Relaxed point defects in Co2Pd (I4/mmm)

Each is one defect in a periodic cell, named by the atoms that it adds and removes. Nearby atoms may have rearranged, and its site needn't be the most stable one. Unless it was free, the lattice is the bulk crystal's, which may come from another functional.

One interstitial H atom (Co26HPd13, net moment 54.6 μB), relaxed in r2SCAN with the lattice free:
40
Lattice="-13.113 -2.6226 0 19.6694 3.9339 -5.4072 20.9807 -2.6226 0" pbc="T T T"
Pd 11.807 1.318 -5.338
Co 5.25 0.007 -3.557
Co 20.994 -2.604 -3.503
Co 2.612 0.009 -3.517
Co 7.888 0.005 -3.517
Co 10.486 -0.005 -3.503
Co 13.13 -0.002 -3.503
Co 15.731 0 -3.512
Co 18.361 -0.008 -3.517
Co 20.993 -0.003 -3.512
Co 23.601 0.017 -3.512
Co 26.233 0.022 -3.517
Co 28.863 0.014 -3.512
Co 31.464 0.016 -3.503
Co -3.931 -1.308 -1.912
Co -1.306 -1.304 -1.915
Co 1.318 -1.301 -1.912
Co 3.904 -1.337 -1.922
Co 6.594 -1.339 -1.922
Co 9.18 -1.307 -1.91
Co 11.81 -1.306 -1.912
Co 14.432 -1.308 -1.91
Co 17.049 -1.301 -1.91
Co 19.671 -1.303 -1.912
Co 22.3 -1.302 -1.91
Co 24.886 -1.27 -1.922
Co 27.577 -1.271 -1.922
H 5.25 0.007 -1.816
Pd -10.489 -2.615 -0.003
Pd -5.236 -2.617 -0.003
Pd -2.618 -2.619 -0.012
Pd 0.008 -2.616 -0.012
Pd 2.628 -2.614 -0.008
Pd 5.249 -2.62 -0.003
Pd 7.871 -2.615 -0.008
Pd 10.497 -2.616 -0.008
Pd 13.119 -2.612 -0.003
Pd 15.74 -2.617 -0.008
Pd 18.36 -2.615 -0.012
Pd 20.986 -2.613 -0.012
